Relaxed structures: Fm-3m HfO2(110) on R-3 CaMgC2O6(21-34)

4 cells of HfO2(110) on 1 of CaMgC2O6(21-34), with [1-12] along [01-1-1]; the film is strained by +4.0% and −3.6% in the plane and −0.4% along its normal. The learned potential PET-MAD placed the film on the substrate, for up to three pairs of terminations. DFT then relaxed up to 6 Å on each side of the interface, with the rest of the substrate held and the rest of the film rigid, and the same atoms of each slab alone.

The interface (26 C, 13 Ca, 44 Hf, 13 Mg and 166 O atoms), relaxed in r2SCAN+rVV10:
262
Lattice="5.9474 0 0 -2.0748 12.0924 0 0 0 51.84" pbc="T T F"
O 0.215 11.257 6.553
O 1.407 3.388 6.985
O 1.17 5.615 7.073
C 1.039 4.444 7.568
O 0.007 9.25 7.592
C 0.166 10.556 7.582
Ca 1.613 1.2 7.733
Mg 0.418 7.278 7.752
O 4.455 6.893 8.054
O 3.327 11.443 8.311
O 5.459 1.529 8.702
O 0.137 11.151 8.745
O 0.474 4.352 8.776
C 5.136 0.319 9.073
Ca 3.99 9.368 9.122
C 4.126 6.397 9.187
Mg 4.748 3.357 9.287
O 3.756 5.178 9.331
O 2.885 2.389 9.451
O 1.214 7.296 9.587
O 4.607 0.144 10.243
O 4.127 7.204 10.197
O 1.798 9.332 10.273
C 1.233 8.212 10.506
C 2.387 2.12 10.606
Ca 1.748 5.152 10.585
Mg 0.806 11.185 10.619
O 1.871 0.965 10.835
O -1.013 10.234 11.045
O 5.276 3.116 11.202
O 2.365 3.032 11.513
O 0.703 7.958 11.649
O -0.285 5.222 11.801
Ca -0.142 0.98 12.095
C 5.182 4.061 12.07
Mg -1.178 7.049 12.104
C -1.574 10.012 12.18
O 2.947 6.117 12.462
O 3.89 8.864 12.463
O 1.26 11.063 12.638
O -1.675 10.973 13.021
O 4.65 3.816 13.205
O 3.747 1.075 13.265
C 1.175 12.004 13.516
Mg 2.835 2.901 13.56
C 2.421 5.891 13.603
Ca 1.798 8.948 13.56
O 1.021 1.986 13.914
O 1.924 4.728 13.855
O -0.676 6.922 14.098
O 2.336 6.832 14.481
O -0.264 9.025 14.724
O 0.639 11.767 14.665
Ca -0.138 4.806 15.019
C -0.761 7.862 14.976
Mg -1.176 10.852 15.019
C 0.485 1.75 15.063
O -0.013 0.587 15.314
O 2.957 9.937 15.374
O 3.335 2.78 15.557
O 0.399 2.69 15.94
O -1.298 7.626 16.124
O 3.747 4.884 16.183
C 3.25 3.721 16.435
Ca 3.873 0.664 16.479
Mg 2.835 6.711 16.479
C 2.421 9.7 16.522
O 1.021 5.796 16.833
O 1.924 8.537 16.774
O -0.676 10.731 17.017
O 2.336 10.641 17.4
O 1.811 0.742 17.643
O 2.713 3.484 17.584
Mg 0.899 2.569 17.938
Ca -0.138 8.615 17.938
C -0.761 11.672 17.895
C 0.484 5.559 17.982
O -0.013 4.396 18.233
O 5.032 1.654 18.293
O 3.335 6.589 18.477
O 0.399 6.5 18.86
O -1.298 11.435 19.043
O 3.747 8.693 19.103
C 4.496 1.417 19.441
Ca 3.873 4.474 19.398
C 3.25 7.53 19.354
Mg 2.835 10.52 19.398
O 3.998 0.254 19.693
O 1.021 9.605 19.752
O 1.399 2.448 19.936
O 4.437 2.35 20.319
O 1.764 4.558 20.529
O 2.664 7.304 20.473
Ca 1.965 0.309 20.821
C 1.295 3.396 20.807
Mg 0.834 6.355 20.924
C 0.535 9.37 20.909
O 0.006 8.23 21.157
O 4.876 5.553 21.34
O 3.45 10.434 21.44
O 0.566 10.308 21.782
O 0.754 3.168 21.952
Ca 3.886 8.141 22.233
O 0.104 0.338 22.328
Mg 4.923 2.248 22.347
C 3.471 11.239 22.437
C 4.316 5.225 22.471
O 3.308 1.107 22.557
O 3.867 4.033 22.63
O 1.3 6.156 22.923
O 4.161 6.11 23.385
O 3.051 10.847 23.593
C 2.69 0.896 23.662
O 1.971 8.134 23.7
Mg 1.15 9.976 23.685
O -0.639 8.979 23.752
C 1.687 6.895 23.898
Ca 1.686 4.057 24.013
O 2.035 1.811 24.248
O 0.541 11.806 24.158
O 5.174 2.362 24.483
Ca 0.584 0.221 25.04
O 1.88 6.32 25.049
C -0.998 9.011 24.961
C 4.784 3.443 25.061
O -0.435 4.482 25.116
O 4.154 8.163 25.491
O 3.569 3.569 25.553
Mg 4.014 6.059 25.684
O -0.493 9.919 25.732
O 0.817 0.004 27.206
O -0.79 6.719 27.29
O 3.083 0.825 27.392
O 3.069 5.594 27.384
O 1.222 3.902 27.484
O 1.075 8.272 27.546
Hf -0.973 8.788 27.544
O 5.057 2.277 27.57
Hf 3.047 2.912 27.598
O 3.161 10.076 27.642
Hf 1.109 6.034 27.666
Hf 4.893 0.064 27.858
Hf 1.883 0.035 29.014
O -0.213 9.93 29.039
Hf 0.07 3.104 29.147
Hf 1.986 9.168 29.117
O 3.838 3.827 29.201
Hf 3.977 6.037 29.212
O 3.911 8.155 29.194
O 1.963 2.148 29.267
O -0.032 5.217 29.276
O -0.073 0.737 29.444
O 1.918 6.736 29.36
O 1.755 11.312 29.407
O 5.17 2.558 31.002
O 1.129 8.597 30.974
O 3.154 9.96 31.035
O -0.794 11.451 31.021
Hf 3.102 2.995 31.101
O 1.233 3.94 31.067
O 3.206 5.429 31.052
Hf 1.073 5.989 31.107
O -0.784 6.971 31.057
Hf -0.91 9.104 31.065
O 3.256 0.956 31.193
Hf 2.987 12.027 31.155
Hf 2.054 0.035 32.84
O 0.056 0.81 32.839
O 2.048 2.282 32.839
Hf 0.048 3.058 32.84
O 3.998 3.833 32.839
O 0.042 5.305 32.839
Hf 3.99 6.081 32.84
O 1.993 6.856 32.839
O 3.984 8.328 32.839
Hf 1.985 9.104 32.84
O -0.013 9.88 32.839
O 1.979 11.351 32.839
Hf 5.028 0.035 34.614
O 3.03 0.81 34.613
O 5.021 2.282 34.613
Hf 3.022 3.058 34.614
O 1.024 3.833 34.613
O 3.016 5.305 34.613
Hf 1.016 6.081 34.614
O -0.981 6.856 34.613
O 1.01 8.328 34.613
Hf -0.989 9.104 34.614
O 2.961 9.88 34.613
O -0.995 11.351 34.613
Hf 2.054 0.035 36.388
O 0.056 0.81 36.387
O 2.048 2.282 36.387
Hf 0.048 3.058 36.388
O 3.998 3.833 36.387
O 0.042 5.305 36.387
Hf 3.99 6.081 36.388
O 1.993 6.856 36.387
O 3.984 8.328 36.387
Hf 1.985 9.104 36.388
O -0.013 9.88 36.387
O 1.979 11.351 36.387
Hf 5.028 0.035 38.162
O 3.03 0.81 38.161
O 5.021 2.282 38.161
Hf 3.022 3.058 38.162
O 1.024 3.833 38.161
O 3.016 5.305 38.161
Hf 1.016 6.081 38.162
O -0.981 6.856 38.161
O 1.01 8.328 38.161
Hf -0.989 9.104 38.162
O 2.961 9.88 38.161
O -0.995 11.351 38.161
Hf 2.054 0.035 39.936
O 0.056 0.81 39.935
O 2.048 2.282 39.935
Hf 0.048 3.058 39.936
O 3.998 3.833 39.935
O 0.042 5.305 39.935
Hf 3.99 6.081 39.936
O 1.993 6.856 39.935
O 3.984 8.328 39.935
Hf 1.985 9.104 39.936
O -0.013 9.88 39.935
O 1.979 11.351 39.935
Hf 5.028 0.034 41.644
Hf 3.023 3.058 41.644
Hf 1.017 6.081 41.644
Hf -0.988 9.104 41.644
O 3.042 0.817 41.711
O 5.033 2.291 41.715
O 1.036 3.84 41.711
O 3.028 5.314 41.715
O -0.97 6.863 41.711
O 1.022 8.337 41.715
O 2.972 9.886 41.711
O -0.983 11.36 41.715
O 0.051 0.804 43.481
O 2.031 2.268 43.482
O 3.993 3.827 43.481
O 0.025 5.291 43.482
O 1.987 6.85 43.481
O 3.967 8.314 43.482
O -0.019 9.873 43.481
O 1.961 11.337 43.482
Hf 2.048 0.028 43.64
Hf 0.043 3.052 43.64
Hf 3.985 6.075 43.64
Hf 1.979 9.098 43.64
Hf 5.021 0.025 45.05
Hf 3.016 3.049 45.05
Hf 1.01 6.072 45.05
Hf -0.995 9.095 45.05
O 3.058 0.833 45.295
O 4.988 2.253 45.287
O 1.052 3.856 45.295
O 2.982 5.276 45.287
O -0.953 6.879 45.295
O 0.977 8.299 45.287
O 2.989 9.902 45.295
O -1.029 11.322 45.287

The strained slab of Fm-3m HfO2(110) alone (44 Hf and 88 O atoms), relaxed in r2SCAN+rVV10:
132
Lattice="5.9474 0 0 -2.0748 12.0924 0 0 0 32" pbc="T T F"
O 3.094 0.829 7.082
O 4.994 2.288 7.086
O 1.092 3.85 7.085
O 2.984 5.32 7.084
O -0.917 6.876 7.082
O 0.982 8.336 7.086
O 3.027 9.897 7.084
O -1.026 11.364 7.085
Hf 2.987 2.964 7.338
Hf 0.984 5.994 7.339
Hf -1.024 9.012 7.338
Hf 2.92 12.04 7.339
Hf 2.013 0.005 8.709
Hf 0.008 3.03 8.709
Hf 3.949 6.051 8.707
Hf 1.944 9.076 8.709
O -0.049 0.745 8.908
O 1.954 2.175 8.909
O 3.892 3.768 8.903
O -0.053 5.2 8.907
O 1.887 6.792 8.908
O 3.89 8.222 8.909
O -0.119 9.814 8.904
O 1.884 11.247 8.908
O 3.289 0.941 10.741
O 5.237 2.487 10.655
O 1.282 3.964 10.739
O 3.232 5.508 10.655
O -0.722 6.987 10.741
O 1.226 8.533 10.655
O 3.219 10.01 10.739
O -0.779 11.554 10.655
Hf 3.134 3 10.765
Hf 1.128 6.022 10.765
Hf -0.877 9.046 10.765
Hf 3.064 12.068 10.765
Hf 2.103 0.049 12.479
O 0.106 0.824 12.479
O 2.097 2.296 12.479
Hf 0.098 3.072 12.479
O 4.048 3.847 12.479
O 0.092 5.319 12.479
Hf 4.04 6.095 12.479
O 2.042 6.87 12.479
O 4.034 8.342 12.479
Hf 2.034 9.118 12.479
O 0.037 9.893 12.479
O 2.028 11.365 12.479
Hf 5.077 0.049 14.253
O 3.08 0.824 14.252
O 5.071 2.296 14.253
Hf 3.071 3.072 14.253
O 1.074 3.847 14.252
O 3.066 5.319 14.253
Hf 1.066 6.095 14.253
O -0.931 6.87 14.252
O 1.06 8.342 14.253
Hf -0.94 9.118 14.253
O 3.01 9.893 14.252
O -0.946 11.365 14.253
Hf 2.103 0.049 16.027
O 0.106 0.824 16.026
O 2.097 2.296 16.027
Hf 0.098 3.072 16.027
O 4.048 3.847 16.026
O 0.092 5.319 16.027
Hf 4.04 6.095 16.027
O 2.042 6.87 16.026
O 4.034 8.342 16.027
Hf 2.034 9.118 16.027
O 0.037 9.893 16.026
O 2.028 11.365 16.027
Hf 5.077 0.049 17.801
O 3.08 0.824 17.8
O 5.071 2.296 17.801
Hf 3.071 3.072 17.801
O 1.074 3.847 17.8
O 3.066 5.319 17.801
Hf 1.066 6.095 17.801
O -0.931 6.87 17.8
O 1.06 8.342 17.801
Hf -0.94 9.118 17.801
O 3.01 9.893 17.8
O -0.946 11.365 17.801
Hf 2.103 0.049 19.575
O 0.106 0.824 19.575
O 2.097 2.296 19.575
Hf 0.098 3.072 19.575
O 4.048 3.847 19.575
O 0.092 5.319 19.575
Hf 4.04 6.095 19.575
O 2.042 6.87 19.575
O 4.034 8.342 19.575
Hf 2.034 9.118 19.575
O 0.037 9.893 19.575
O 2.028 11.365 19.575
Hf 5.078 0.048 21.283
Hf 3.072 3.071 21.283
Hf 1.067 6.095 21.283
Hf -0.939 9.118 21.283
O 3.091 0.83 21.351
O 5.083 2.305 21.355
O 1.085 3.854 21.351
O 3.077 5.328 21.355
O -0.92 6.877 21.351
O 1.072 8.351 21.355
O 3.022 9.9 21.351
O -0.934 11.374 21.355
O 0.1 0.818 23.12
O 2.08 2.282 23.121
O 4.042 3.841 23.12
O 0.074 5.305 23.121
O 2.037 6.864 23.12
O 4.016 8.328 23.121
O 0.031 9.887 23.12
O 2.011 11.351 23.121
Hf 2.098 0.042 23.28
Hf 0.092 3.065 23.28
Hf 4.034 6.088 23.28
Hf 2.029 9.112 23.28
Hf 5.071 0.039 24.69
Hf 3.065 3.062 24.69
Hf 1.06 6.085 24.69
Hf -0.946 9.109 24.69
O 3.108 0.847 24.934
O 5.037 2.267 24.927
O 1.102 3.87 24.934
O 3.032 5.29 24.927
O -0.904 6.893 24.934
O 1.026 8.313 24.927
O 3.038 9.916 24.934
O -0.979 11.336 24.927
